Relaxed point defects in BaSi7P10 (P1)

Each is one defect in a periodic cell, named by the atoms that it adds and removes. Nearby atoms may have rearranged, and its site needn't be the most stable one. Unless it was free, the lattice is the bulk crystal's, which may come from another functional.

One interstitial P atom (Ba3P31Si21, charge -2, atomic moments summing to 0.3 μB), relaxed in r2SCAN:
55
Lattice="-2.8246 -5.071 -7.6026 -7.4552 -2.7969 7.6208 -8.3735 7.8649 0.0056" pbc="T T T"
Si -5.998 -2.542 -6.325
P -8.142 -2.378 -5.689
P -4.9 -4.04 -4.97
Si -8.22 1.88 -4.863
P -10.351 2.367 -4.304
Si -4.979 0.131 -4.224
Si -11.119 0.258 -4.153
Si -8.092 -1.522 -3.624
P -13.256 0.48 -3.381
P -7.082 0.473 -3.369
Si -11.187 -3.215 -2.901
Si -4.948 -3.187 -2.888
P -10.164 -1.243 -2.746
P -3.93 -1.196 -2.746
P -7.029 -2.783 -2.081
Si -10.196 2.917 -2.078
P -9.228 5.035 -2.105
Si -8.065 -4.82 -1.984
P -10.238 -4.6 -1.372
P -12.358 3.264 -1.378
P -6.137 3.324 -1.401
P -9.713 0.858 -1.321
P -15.574 1.523 -0.651
P -3.143 1.533 -0.677
P -8.648 2.44 -0.326
Ba -12.546 -0.036 0.041
Ba -6.306 0.041 -0.004
P -15.616 -1.472 0.64
P -9.456 -1.469 0.631
P -3.225 -1.454 0.63
Si -12.349 4.348 0.645
Si -10.212 -3.524 0.655
Si -6.187 4.382 0.666
P -12.405 -3.322 1.244
P -6.175 -3.328 1.243
Si -15.596 2.509 1.309
P -8.348 4.735 1.334
Si -9.324 2.718 1.702
P -9.381 -5.2 1.9
P -11.535 2.672 1.931
P -8.282 0.942 2.695
P -14.486 1.02 2.66
Si -9.433 -0.991 2.758
Si -3.192 -0.934 2.756
Si -6.185 -2.651 3.386
P -11.521 -0.604 3.484
P -5.304 -0.574 3.458
Si -9.316 -4.334 3.961
Si -11.467 3.566 3.98
P -8.285 -2.349 4.197
Si -14.597 1.906 4.729
P -13.555 3.886 4.899
P -10.409 2.309 5.513
Si -11.423 0.29 5.615
Ba -7.481 -2.788 7.569

One interstitial Ba atom (Ba4P30Si21, charge +2), loosely relaxed in r2SCAN:
55
Lattice="-2.8246 -5.071 -7.6026 -7.4552 -2.7969 7.6208 -8.3735 7.8649 0.0056" pbc="T T T"
Si -5.987 -2.521 -6.268
P -8.144 -2.391 -5.686
P -4.865 -4.08 -4.959
Si -8.1 1.802 -4.859
Si -6.081 -5.892 -4.455
Si -11.125 0.154 -4.234
Si -4.924 0.193 -4.212
P -10.223 2.205 -4.224
Si -8.063 -1.496 -3.625
P -7.008 0.469 -3.379
P -13.174 0.466 -3.309
Si -11.143 -3.152 -2.902
Si -4.967 -3.163 -2.905
P -3.869 -1.224 -2.841
P -10.126 -1.166 -2.72
P -9.092 5.012 -2.296
Si -10.141 3.01 -2.077
P -6.974 -2.632 -2.005
Si -8.016 -4.64 -1.827
P -12.293 3.342 -1.429
P -6.134 3.342 -1.437
P -10.206 -4.517 -1.341
P -15.314 1.625 -0.754
P -9.367 1.504 -0.696
P -3.041 1.668 -0.661
Ba -17.906 0.191 -0.328
Ba -2.215 -1.207 -0.203
Ba -6.449 0.203 -0.099
Ba -12.358 -0.095 -0.005
P -15.451 -1.546 0.646
Si -6.124 4.362 0.614
Si -10.212 -3.518 0.681
P -9.371 -1.499 0.666
Si -12.627 3.996 0.714
P -6.454 -3.577 1.154
P -8.343 4.534 1.224
P -12.382 -3.319 1.299
Si -15.648 2.286 1.312
Si -9.363 2.48 1.27
P -4.409 -1.806 1.539
P -9.447 -5.295 1.86
P -11.483 2.556 1.978
P -14.402 0.92 2.61
P -8.241 1.005 2.651
Si -9.367 -0.963 2.786
Si -6.043 -2.559 3.146
P -11.472 -0.562 3.469
P -5.359 -0.378 3.695
Si -9.259 -4.334 3.841
Si -11.414 3.569 3.976
P -8.195 -2.381 4.165
Si -14.455 1.915 4.61
P -13.498 3.941 4.723
P -10.38 2.312 5.538
Si -11.427 0.299 5.58

One interstitial Ba atom (Ba4P30Si21, charge +1, atomic moments summing to 0.3 μB), loosely relaxed in r2SCAN:
55
Lattice="-2.8246 -5.071 -7.6026 -7.4552 -2.7969 7.6208 -8.3735 7.8649 0.0056" pbc="T T T"
Si -5.971 -2.508 -6.28
P -8.131 -2.386 -5.695
P -4.885 -4.073 -4.98
Si -8.103 1.812 -4.85
Si -6.096 -5.865 -4.417
Si -11.119 0.152 -4.237
Si -4.916 0.194 -4.226
P -10.224 2.216 -4.208
Si -8.052 -1.502 -3.629
P -7.001 0.464 -3.384
P -13.168 0.436 -3.326
Si -4.957 -3.184 -2.92
Si -11.14 -3.149 -2.903
P -3.869 -1.232 -2.853
P -10.117 -1.166 -2.735
P -9.084 5.002 -2.296
Si -10.134 3.01 -2.054
P -6.961 -2.648 -2.02
Si -8.008 -4.653 -1.829
P -12.292 3.343 -1.43
P -6.126 3.336 -1.427
P -10.195 -4.509 -1.334
P -9.359 1.501 -0.676
P -15.308 1.614 -0.747
P -3.056 1.625 -0.65
Ba -17.936 0.21 -0.334
Ba -2.226 -1.268 -0.176
Ba -6.441 0.186 -0.08
Ba -12.359 -0.084 -0.022
Si -6.12 4.374 0.616
Si -10.212 -3.506 0.688
P -15.465 -1.523 0.65
P -9.368 -1.486 0.671
Si -12.642 3.999 0.716
P -6.475 -3.567 1.153
P -8.337 4.57 1.21
P -12.389 -3.288 1.272
Si -15.648 2.282 1.315
Si -9.364 2.514 1.277
P -4.415 -1.802 1.57
P -9.449 -5.297 1.859
P -11.49 2.556 1.96
P -14.392 0.926 2.618
P -8.247 1.012 2.648
Si -9.357 -0.962 2.792
Si -6.057 -2.55 3.145
P -11.47 -0.56 3.465
P -5.404 -0.361 3.688
Si -9.256 -4.344 3.842
Si -11.404 3.546 3.968
P -8.202 -2.388 4.161
Si -14.438 1.916 4.618
P -13.493 3.943 4.713
P -10.382 2.296 5.528
Si -11.417 0.273 5.59

One interstitial Si atom (Ba3P30Si22, charge +4), loosely relaxed in r2SCAN:
55
Lattice="-2.8246 -5.071 -7.6026 -7.4552 -2.7969 7.6208 -8.3735 7.8649 0.0056" pbc="T T T"
Si -5.931 -2.514 -6.334
P -8.075 -2.324 -5.689
P -4.864 -4.006 -4.938
Si -8.232 1.957 -4.782
Si -11.246 0.215 -4.188
Si -4.909 0.208 -4.21
P -10.363 2.274 -4.111
Si -7.981 -1.365 -3.698
P -6.999 0.615 -3.38
P -13.309 0.502 -3.328
Si -5.014 -3.074 -2.911
Si -11.172 -3.182 -2.818
P -10.078 -1.16 -2.79
P -3.899 -1.141 -2.716
Si -8 -4.589 -2.073
P -7.03 -2.564 -2.078
Si -10.355 3.032 -1.991
P -9.296 5.084 -2.011
P -10.167 -4.607 -1.357
P -6.157 3.333 -1.366
P -12.665 3.33 -1.265
P -14.936 2.147 -0.752
Si -10.167 -0.25 -0.681
P -3.074 1.594 -0.699
P -9.089 1.723 -0.669
Ba -0.236 -0.031 -0.021
Ba -6.023 0.063 0.002
Ba -13.145 -0.223 0.185
P -3.146 -1.454 0.635
Si -10.207 -3.549 0.655
P -9.032 -1.622 0.728
P -15.957 -1.388 0.736
Si -6.205 4.353 0.678
Si -12.376 4.404 0.763
P -12.378 -3.277 1.268
P -8.38 4.502 1.31
P -6.127 -3.144 1.405
Si -9.402 2.501 1.442
Si -15.459 2.704 1.394
P -9.296 -5.207 1.86
P -11.584 2.633 1.936
P -8.172 1.047 2.695
Si -9.36 -0.882 2.842
Si -3.168 -0.904 2.754
P -14.534 1.111 2.771
P -11.491 -0.512 3.425
Si -6.142 -2.56 3.55
P -5.26 -0.495 3.489
Si -9.317 -4.333 3.963
Si -11.506 3.567 3.997
P -8.285 -2.338 4.244
Si -14.631 1.954 4.832
P -13.531 3.927 5.018
Si -11.437 0.296 5.602
P -10.423 2.332 5.552

One interstitial Si atom (Ba3P30Si22, charge +2), loosely relaxed in r2SCAN:
55
Lattice="-2.8246 -5.071 -7.6026 -7.4552 -2.7969 7.6208 -8.3735 7.8649 0.0056" pbc="T T T"
Si -5.954 -2.586 -6.202
P -8.13 -2.476 -5.703
P -4.776 -4.014 -4.881
Si -8.132 1.871 -4.85
Si -11.118 0.156 -4.198
Si -4.952 0.195 -4.193
P -10.243 2.233 -4.155
Si -8.084 -1.516 -3.663
P -13.203 0.49 -3.352
P -7.041 0.47 -3.375
Si -11.189 -3.137 -2.836
Si -4.98 -3.115 -2.815
P -3.8 -1.162 -2.778
P -10.12 -1.17 -2.698
P -7.043 -2.694 -2.051
P -9.141 5.133 -2.072
Si -8.013 -4.764 -2.008
Si -10.225 3.134 -2.038
P -10.195 -4.569 -1.392
P -12.378 3.338 -1.382
P -6.173 3.264 -1.361
Si -4.027 -0.249 -0.659
P -15.485 1.59 -0.688
P -2.785 1.679 -0.679
P -9.534 1.611 -0.644
Ba -18.415 -0.012 -0.007
Ba -12.509 0.033 0.016
Ba -6.996 0.051 0.031
Si -10.212 -3.569 0.674
P -2.783 -1.594 0.714
P -15.553 -1.516 0.666
P -9.606 -1.48 0.69
Si -12.341 4.347 0.664
Si -6.102 4.323 0.673
P -6.146 -3.235 1.234
P -12.382 -3.382 1.316
Si -15.501 2.557 1.279
Si -9.398 2.561 1.339
P -8.282 4.531 1.269
P -9.27 -5.19 1.912
P -11.529 2.724 1.983
P -14.436 1.035 2.663
P -8.333 1.052 2.718
Si -9.424 -0.929 2.797
Si -3.117 -0.883 2.832
Si -6.129 -2.61 3.394
P -5.253 -0.531 3.429
P -11.512 -0.551 3.513
Si -9.175 -4.282 3.936
Si -11.477 3.602 4.04
P -8.215 -2.28 4.221
Si -14.532 1.908 4.731
P -13.54 3.92 4.93
Si -11.465 0.29 5.627
P -10.433 2.323 5.6

One interstitial Si atom (Ba3P30Si22, charge +5, atomic moments summing to 0.5 μB), loosely relaxed in r2SCAN:
55
Lattice="-2.8246 -5.071 -7.6026 -7.4552 -2.7969 7.6208 -8.3735 7.8649 0.0056" pbc="T T T"
Si -5.944 -2.528 -6.337
P -8.085 -2.308 -5.695
P -4.868 -3.999 -4.936
Si -8.228 1.964 -4.781
Si -11.275 0.212 -4.223
Si -4.908 0.207 -4.205
P -10.384 2.261 -4.152
Si -7.986 -1.353 -3.707
P -7.001 0.623 -3.377
P -13.311 0.51 -3.314
Si -5.047 -3.02 -2.941
Si -11.171 -3.214 -2.819
P -10.103 -1.175 -2.836
P -3.882 -1.13 -2.717
Si -7.951 -4.583 -2.082
P -7.045 -2.532 -2.074
Si -10.422 2.991 -2.035
P -9.356 5.048 -2.007
P -10.129 -4.636 -1.37
P -6.169 3.329 -1.357
P -12.738 3.43 -1.241
P -14.765 2.189 -0.781
Si -10.04 -0.295 -0.733
P -3.073 1.588 -0.704
P -9.14 1.729 -0.669
Ba -0.24 -0.036 -0.037
Ba -6.005 0.089 0.008
Ba -13.046 -0.287 0.257
Si -10.212 -3.605 0.643
P -3.131 -1.434 0.642
P -9.074 -1.649 0.744
P -15.94 -1.351 0.725
Si -6.194 4.381 0.667
Si -12.385 4.451 0.814
P -12.363 -3.311 1.279
P -8.388 4.499 1.284
P -6.144 -3.113 1.422
Si -15.407 2.709 1.393
Si -9.418 2.503 1.456
P -9.256 -5.242 1.833
P -11.6 2.657 1.957
P -8.173 1.041 2.687
Si -3.172 -0.895 2.763
P -14.521 1.109 2.784
Si -9.366 -0.882 2.866
P -11.495 -0.512 3.433
P -5.264 -0.491 3.495
Si -6.161 -2.551 3.572
Si -9.319 -4.359 3.941
Si -11.524 3.571 4.032
P -8.305 -2.356 4.252
Si -14.664 1.935 4.847
P -13.567 3.917 5.032
Si -11.445 0.294 5.614
P -10.418 2.321 5.566

One interstitial Si atom (Ba3P30Si22, charge +3, atomic moments summing to 0.5 μB), loosely relaxed in r2SCAN:
55
Lattice="-2.8246 -5.071 -7.6026 -7.4552 -2.7969 7.6208 -8.3735 7.8649 0.0056" pbc="T T T"
Si -5.971 -2.565 -6.165
P -8.151 -2.459 -5.7
P -4.762 -4 -4.877
Si -8.135 1.875 -4.856
Si -11.116 0.16 -4.193
Si -4.988 0.228 -4.199
P -10.242 2.236 -4.156
Si -8.096 -1.512 -3.654
P -13.21 0.489 -3.369
P -7.061 0.477 -3.361
Si -11.185 -3.133 -2.846
Si -5.002 -3.143 -2.796
P -3.826 -1.171 -2.813
P -10.125 -1.165 -2.685
P -9.15 5.126 -2.058
Si -8.022 -4.791 -1.999
P -7.068 -2.713 -2.05
Si -10.207 3.11 -2.033
P -10.203 -4.557 -1.385
P -12.37 3.308 -1.388
P -6.19 3.27 -1.361
Si -3.793 -0.256 -0.712
P -15.49 1.573 -0.677
P -2.809 1.741 -0.677
P -9.487 1.589 -0.646
Ba -18.398 -0.012 0.01
Ba -12.502 0.033 0.012
Ba -6.863 0.015 0.014
Si -10.205 -3.549 0.676
P -15.54 -1.512 0.66
P -9.578 -1.465 0.675
Si -12.395 4.292 0.656
Si -6.118 4.343 0.666
P -2.838 -1.634 0.756
P -6.18 -3.24 1.245
P -12.382 -3.367 1.323
Si -15.511 2.545 1.288
Si -9.387 2.547 1.332
P -8.305 4.535 1.275
P -9.286 -5.182 1.919
P -11.52 2.718 1.98
P -14.441 1.034 2.665
P -8.315 1.046 2.711
Si -9.411 -0.927 2.785
Si -3.132 -0.852 2.871
Si -6.134 -2.612 3.405
P -5.274 -0.525 3.427
P -11.511 -0.538 3.476
Si -9.156 -4.281 3.945
Si -11.494 3.604 4.036
P -8.221 -2.271 4.233
Si -14.543 1.912 4.727
P -13.549 3.92 4.941
Si -11.502 0.312 5.576
P -10.434 2.319 5.583

P in place of one Ba atom (Ba2P31Si21, charge +1), loosely relaxed in r2SCAN:
54
Lattice="-2.8246 -5.071 -7.6026 -7.4552 -2.7969 7.6208 -8.3735 7.8649 0.0056" pbc="T T T"
Si -5.941 -2.563 -6.339
P -8.093 -2.349 -5.685
P -4.843 -4.044 -4.963
Si -8.197 1.946 -4.764
Si -11.151 0.192 -4.213
Si -4.937 0.155 -4.223
P -10.306 2.286 -4.134
Si -8.115 -1.496 -3.609
P -13.234 0.537 -3.371
P -7.041 0.486 -3.42
Si -11.179 -3.151 -2.857
Si -4.998 -3.163 -2.91
P -3.976 -1.169 -2.698
P -10.167 -1.146 -2.699
Si -8.141 -4.783 -2.036
P -7.058 -2.772 -2.044
Si -10.224 3.097 -1.968
P -9.265 5.179 -1.955
P -10.282 -4.604 -1.354
P -12.42 3.317 -1.364
P -6.184 3.321 -1.386
P -3.125 1.555 -0.71
P -16.832 -0.218 -0.586
P -15.419 1.575 -0.646
P -9.332 1.591 -0.63
Ba -12.241 0.013 0.024
Ba -6.226 0.031 -0.011
P -3.224 -1.45 0.6
Si -10.196 -3.538 0.687
P -15.437 -1.51 0.673
P -9.365 -1.504 0.665
Si -6.205 4.321 0.654
Si -12.375 4.387 0.68
P -8.371 4.613 1.238
P -6.191 -3.385 1.312
P -12.388 -3.326 1.26
Si -9.337 2.555 1.342
Si -15.653 2.493 1.446
P -9.429 -5.238 1.987
P -11.502 2.731 1.96
Si -3.164 -0.918 2.711
P -8.259 1.031 2.684
Si -9.397 -0.939 2.782
P -14.452 1.072 2.758
Si -6.279 -2.572 3.415
P -5.281 -0.564 3.449
P -11.517 -0.563 3.467
Si -9.343 -4.263 4.031
Si -11.404 3.619 4.012
P -8.318 -2.266 4.321
Si -14.688 1.938 4.849
P -13.554 3.947 4.914
Si -11.459 0.28 5.622
P -10.43 2.329 5.566

P in place of one Ba atom (Ba2P31Si21, charge +3), relaxed in r2SCAN:
54
Lattice="-2.8246 -5.071 -7.6026 -7.4552 -2.7969 7.6208 -8.3735 7.8649 0.0056" pbc="T T T"
Si -5.751 -2.463 -6.265
P -7.996 -2.449 -5.824
P -4.806 -4.022 -4.882
Si -8.207 1.897 -4.79
Si -11.151 0.198 -4.246
P -10.303 2.283 -4.16
Si -4.946 0.192 -4.085
Si -8.094 -1.621 -3.7
P -7.098 0.403 -3.427
P -13.223 0.591 -3.367
Si -11.277 -3.066 -2.923
Si -5.064 -3.196 -2.823
P -10.116 -1.162 -2.761
P -4.005 -1.184 -2.599
Si -8.288 -4.974 -2.046
P -7.215 -2.899 -2.033
Si -10.218 3.078 -1.986
P -9.212 5.124 -1.938
P -6.069 3.215 -1.37
P -12.406 3.311 -1.335
P -10.58 -4.506 -1.246
P -16.872 -0.31 -0.592
P -15.516 1.495 -0.644
P -9.333 1.577 -0.639
Ba -6.423 -0.106 -0.023
Ba -12.284 0.092 0.029
P -15.423 -1.552 0.639
P -9.401 -1.463 0.61
P -3.298 -1.372 0.617
Si -6.18 4.279 0.634
Si -12.384 4.418 0.673
Si -10.236 -3.469 0.819
P -8.352 4.591 1.21
P -6.216 -3.44 1.284
Si -9.348 2.565 1.32
P -12.384 -3.179 1.386
Si -15.69 2.441 1.449
P -9.463 -5.219 2.033
P -11.51 2.777 1.957
Si -9.407 -0.937 2.739
Si -3.162 -0.878 2.734
P -14.441 1.016 2.716
P -8.285 1.039 2.676
Si -6.312 -2.629 3.377
P -5.344 -0.607 3.415
P -11.493 -0.541 3.51
Si -11.445 3.704 3.984
Si -9.36 -4.284 4.103
P -8.337 -2.259 4.284
Si -14.628 1.836 4.826
P -13.589 3.902 4.898
Si -11.309 0.391 5.577
P -10.452 2.474 5.556
P -9.693 -0.794 6.805

P in place of one Ba atom (Ba2P31Si21, charge -1), loosely relaxed in r2SCAN:
54
Lattice="-2.8246 -5.071 -7.6026 -7.4552 -2.7969 7.6208 -8.3735 7.8649 0.0056" pbc="T T T"
Si -5.93 -2.575 -6.327
P -8.079 -2.347 -5.68
P -4.816 -4.055 -4.963
Si -8.158 1.932 -4.781
Si -4.933 0.135 -4.199
Si -11.132 0.164 -4.216
P -10.279 2.25 -4.119
Si -8.077 -1.509 -3.597
P -13.224 0.468 -3.389
P -7.018 0.458 -3.357
Si -11.155 -3.184 -2.872
Si -4.976 -3.171 -2.911
P -10.146 -1.181 -2.713
P -3.942 -1.185 -2.695
Si -8.095 -4.834 -1.992
P -7.037 -2.788 -2.043
Si -10.192 3.085 -1.983
P -9.201 5.141 -2.012
P -12.393 3.313 -1.373
P -6.168 3.313 -1.394
P -10.251 -4.612 -1.346
P -3.111 1.546 -0.697
P -9.302 1.571 -0.663
P -15.486 1.534 -0.529
Ba -12.32 0.01 -0.004
Ba -6.192 0 -0.001
P -16.971 0.13 0.346
P -9.395 -1.479 0.644
P -3.164 -1.462 0.619
Si -6.167 4.341 0.637
Si -10.18 -3.531 0.695
P -15.488 -1.466 0.697
Si -12.364 4.386 0.671
P -8.338 4.583 1.235
P -12.378 -3.335 1.274
P -6.171 -3.313 1.302
Si -9.314 2.536 1.307
Si -15.593 2.534 1.449
P -11.472 2.696 1.897
P -9.382 -5.188 2.005
Si -3.14 -0.936 2.733
P -8.244 1.006 2.661
P -14.433 1.059 2.742
Si -9.368 -0.968 2.776
Si -6.176 -2.63 3.444
P -11.49 -0.592 3.478
P -5.249 -0.586 3.481
Si -9.302 -4.247 4.037
Si -11.454 3.56 3.951
P -8.251 -2.27 4.306
Si -14.59 1.959 4.792
P -13.481 3.91 4.91
P -10.414 2.306 5.516
Si -11.446 0.268 5.63

P in place of one Ba atom (Ba2P31Si21, charge +2, atomic moments summing to 0.5 μB), loosely relaxed in r2SCAN:
54
Lattice="-2.8246 -5.071 -7.6026 -7.4552 -2.7969 7.6208 -8.3735 7.8649 0.0056" pbc="T T T"
Si -5.902 -2.527 -6.271
P -8.097 -2.403 -5.735
P -4.823 -4.034 -4.925
Si -8.204 1.93 -4.775
Si -11.153 0.192 -4.222
Si -4.937 0.165 -4.188
P -10.308 2.284 -4.142
Si -8.109 -1.541 -3.645
P -7.059 0.453 -3.432
P -13.228 0.559 -3.361
Si -5.014 -3.163 -2.87
Si -11.196 -3.136 -2.877
P -10.147 -1.155 -2.724
P -3.977 -1.159 -2.664
Si -8.182 -4.832 -2.035
P -7.103 -2.803 -2.042
Si -10.222 3.091 -1.975
P -9.236 5.157 -1.948
P -6.162 3.268 -1.372
P -10.352 -4.592 -1.334
P -12.414 3.322 -1.349
P -2.777 1.732 -0.738
P -16.846 -0.244 -0.586
P -15.444 1.554 -0.648
P -9.337 1.585 -0.634
Ba -6.377 -0.062 -0.002
Ba -12.262 0.051 0.031
P -9.391 -1.497 0.649
P -3.241 -1.393 0.606
Si -6.21 4.309 0.65
Si -10.2 -3.538 0.717
P -15.438 -1.53 0.663
Si -12.375 4.423 0.672
P -8.376 4.613 1.228
P -6.197 -3.394 1.3
P -12.381 -3.283 1.289
Si -9.345 2.562 1.332
Si -15.658 2.48 1.443
P -9.435 -5.248 2
P -11.508 2.765 1.954
Si -3.161 -0.9 2.729
P -14.444 1.049 2.738
P -8.277 1.033 2.675
Si -9.398 -0.944 2.77
Si -6.279 -2.592 3.403
P -5.296 -0.576 3.447
P -11.51 -0.555 3.473
Si -9.341 -4.278 4.049
Si -11.414 3.65 4.003
P -8.318 -2.273 4.303
Si -14.661 1.896 4.834
P -13.56 3.929 4.915
Si -11.436 0.336 5.592
P -10.425 2.374 5.561

Ba in place of one P atom (Ba4P29Si21, charge +1), relaxed in r2SCAN:
54
Lattice="-2.8246 -5.071 -7.6026 -7.4552 -2.7969 7.6208 -8.3735 7.8649 0.0056" pbc="T T T"
Si -5.937 -2.538 -6.305
P -8.106 -2.386 -5.758
P -4.835 -4.023 -4.92
Si -8.205 1.914 -4.879
Si -11.16 0.206 -4.209
Si -4.858 0.163 -4.232
P -10.255 2.265 -4.026
Si -8.093 -1.535 -3.712
P -6.986 0.446 -3.58
P -13.218 0.449 -3.305
Si -4.974 -3.103 -2.873
Si -11.232 -3.238 -2.819
P -10.186 -1.254 -2.826
P -3.914 -1.129 -2.68
P -7.048 -2.67 -2.083
P -9.187 5.296 -2.072
Si -8.032 -4.736 -1.953
Si -10.262 3.34 -1.905
P -6.25 3.321 -1.373
P -12.426 3.357 -1.363
P -10.196 -4.564 -1.312
Ba -8.74 0.896 -1.186
P -3.065 1.577 -0.676
P -15.549 1.607 -0.622
Ba -10.27 -7.804 0.021
Ba -12.722 -0.073 0.094
Ba -5.717 -0.164 0.211
P -15.683 -1.421 0.624
Si -10.188 -3.496 0.678
P -3.009 -1.562 0.746
P -9.447 -1.427 0.708
Si -12.338 4.32 0.717
Si -6.182 4.393 0.66
P -12.364 -3.311 1.264
P -6.142 -3.297 1.31
Si -15.581 2.57 1.346
Si -9.304 2.576 1.316
P -8.34 4.628 1.267
P -11.471 2.637 1.929
P -9.34 -5.104 1.985
P -14.503 1.064 2.697
P -8.22 1.079 2.712
Si -3.112 -0.939 2.846
Si -9.374 -0.828 2.813
Si -6.162 -2.598 3.448
P -5.219 -0.551 3.52
P -11.511 -0.54 3.486
Si -9.295 -4.153 4.002
Si -11.477 3.559 3.969
P -8.247 -2.182 4.25
Si -14.607 1.979 4.743
P -13.521 3.924 4.934
Si -11.503 0.248 5.64
P -10.485 2.296 5.566

Ba in place of one P atom (Ba4P29Si21, charge +3), relaxed in r2SCAN:
54
Lattice="-2.8246 -5.071 -7.6026 -7.4552 -2.7969 7.6208 -8.3735 7.8649 0.0056" pbc="T T T"
Si -5.926 -2.571 -6.308
P -8.098 -2.409 -5.761
P -4.809 -4.07 -4.932
Si -8.156 1.949 -4.802
Si -4.847 0.147 -4.234
Si -11.149 0.242 -4.121
Si -8.044 -1.541 -3.729
P -10.139 2.249 -3.715
P -6.968 0.443 -3.549
P -13.23 0.466 -3.27
Si -4.945 -3.136 -2.893
P -10.13 -1.25 -2.824
P -3.899 -1.16 -2.685
P -7.014 -2.685 -2.088
Si -8.028 -4.736 -1.989
P -9.145 5.309 -2.025
Si -10.271 3.394 -1.685
P -10.224 -4.583 -1.471
P -6.208 3.335 -1.357
P -12.451 3.324 -1.291
Ba -8.584 0.761 -0.998
P -2.995 1.587 -0.698
P -15.549 1.617 -0.646
Ba -12.769 -0.13 0.088
Ba -5.521 -0.182 0.167
Si -10.269 -3.585 0.61
P -9.52 -1.53 0.668
P -15.754 -1.373 0.703
Si -6.138 4.395 0.684
P -2.94 -1.652 0.768
Si -12.453 4.342 0.753
P -12.41 -3.337 1.26
P -6.241 -3.26 1.308
Si -15.609 2.568 1.328
Si -9.51 2.884 1.271
P -8.299 4.797 1.278
P -9.372 -5.171 1.946
P -11.6 2.637 1.949
P -8.296 1.143 2.442
Si -9.416 -0.854 2.736
P -14.491 1.1 2.706
Si -3.113 -0.957 2.847
Si -6.183 -2.594 3.447
P -5.231 -0.552 3.495
P -11.525 -0.546 3.468
Si -9.315 -4.206 3.977
Si -11.486 3.574 4.007
P -8.279 -2.21 4.215
Si -8.395 1.876 4.614
Si -14.571 1.98 4.761
P -13.523 3.945 4.95
P -10.433 2.277 5.514
Si -11.465 0.235 5.624
Ba -7.463 -2.673 7.522

Ba in place of one P atom (Ba4P29Si21, charge +5), loosely relaxed in r2SCAN:
54
Lattice="-2.8246 -5.071 -7.6026 -7.4552 -2.7969 7.6208 -8.3735 7.8649 0.0056" pbc="T T T"
Si -5.97 -2.43 -6.314
P -8.112 -2.169 -5.684
P -4.875 -3.957 -4.934
Si -8.04 1.756 -4.751
Si -11.153 0.173 -4.253
Si -4.81 0.207 -4.204
P -10.181 2.205 -4.214
Si -8.06 -1.393 -3.567
P -6.893 0.492 -3.33
P -13.199 0.586 -3.343
Si -11.167 -3.076 -2.914
Si -4.858 -3.053 -2.878
P -10.146 -1.1 -2.706
P -3.756 -1.114 -2.728
Si -8.123 -4.503 -2.07
Si -10.148 2.935 -2.068
P -9.146 4.994 -2.147
P -6.928 -2.618 -1.997
P -6.131 3.375 -1.491
P -10.27 -4.506 -1.443
P -12.259 3.393 -1.35
P -15.785 1.465 -1.1
P -9.329 1.428 -0.696
P -3.147 1.652 -0.664
Ba -0.606 -0.187 -0.069
Ba -6.283 0.43 -0.098
Ba -12.264 -0.06 -0.019
Si -11.428 4.47 0.469
Si -6.247 4.468 0.529
Si -10.207 -3.545 0.611
P -9.15 -1.607 0.736
P -15.6 -1.327 0.671
P -3.671 -1.395 0.781
Si -16.221 1.081 1.086
P -8.446 4.482 1.215
P -12.349 -3.242 1.276
Si -9.322 2.375 1.276
Ba -6.486 -3.471 1.445
P -9.269 -5.228 1.816
P -11.466 2.783 1.916
P -14.425 0.893 2.503
P -8.165 1.025 2.672
Si -9.287 -0.926 2.835
Si -3.195 -0.822 2.894
P -11.406 -0.505 3.448
P -5.334 -0.398 3.467
Si -9.207 -4.394 3.934
Si -11.354 3.654 3.984
P -8.148 -2.389 4.231
Si -14.6 1.864 4.563
Si -5.939 -2.15 4.737
P -13.436 3.734 4.8
P -10.372 2.389 5.532
Si -11.395 0.359 5.576

Ba in place of one P atom (Ba4P29Si21, charge -1), loosely relaxed in r2SCAN:
54
Lattice="-2.8246 -5.071 -7.6026 -7.4552 -2.7969 7.6208 -8.3735 7.8649 0.0056" pbc="T T T"
Si -5.904 -2.42 -6.136
P -8.078 -2.276 -5.617
Si -8.13 1.899 -4.867
P -4.888 -3.889 -4.685
Si -5.962 -5.885 -4.603
Si -11.144 0.138 -4.248
P -10.248 2.166 -4.092
Si -4.839 0.191 -4.013
Si -8.039 -1.404 -3.554
P -7.001 0.581 -3.387
P -13.175 0.508 -3.282
Si -11.127 -3.105 -2.867
P -10.126 -1.113 -2.709
P -9.127 4.853 -2.697
Si -4.938 -2.93 -2.648
P -3.934 -1.008 -2.421
Si -10.164 3.047 -1.98
P -7.061 -2.645 -1.945
Si -8.045 -4.677 -1.825
P -10.212 -4.405 -1.305
P -6.022 3.3 -1.318
P -12.302 3.41 -1.288
Ba -0.941 -0.884 -0.84
P -9.34 1.518 -0.645
P -2.976 1.641 -0.476
P -15.452 1.772 -0.457
Ba -12.456 0.054 0.028
Ba -6.209 0.081 -0.031
P -15.804 -1.333 0.608
P -9.476 -1.227 0.574
Si -6.127 4.424 0.672
Si -10.045 -3.345 0.778
Si -12.252 4.392 0.761
P -3.336 -1.349 0.901
Ba -9.827 -6.499 1.067
P -8.346 4.506 1.215
P -6.016 -3.205 1.312
Si -9.327 2.477 1.321
P -12.281 -3.237 1.438
Si -15.418 2.702 1.576
P -11.445 2.718 2.017
P -14.281 0.955 2.628
Si -9.338 -0.871 2.717
P -8.181 1.062 2.684
Si -8.941 -4.496 2.988
Si -6.059 -2.563 3.45
P -11.383 -0.532 3.606
P -5.234 -0.485 3.672
P -8.246 -2.507 3.886
Si -11.43 3.606 4.074
Si -14.411 1.801 4.706
P -13.505 3.873 4.942
P -10.342 2.371 5.614
Si -11.293 0.299 5.733
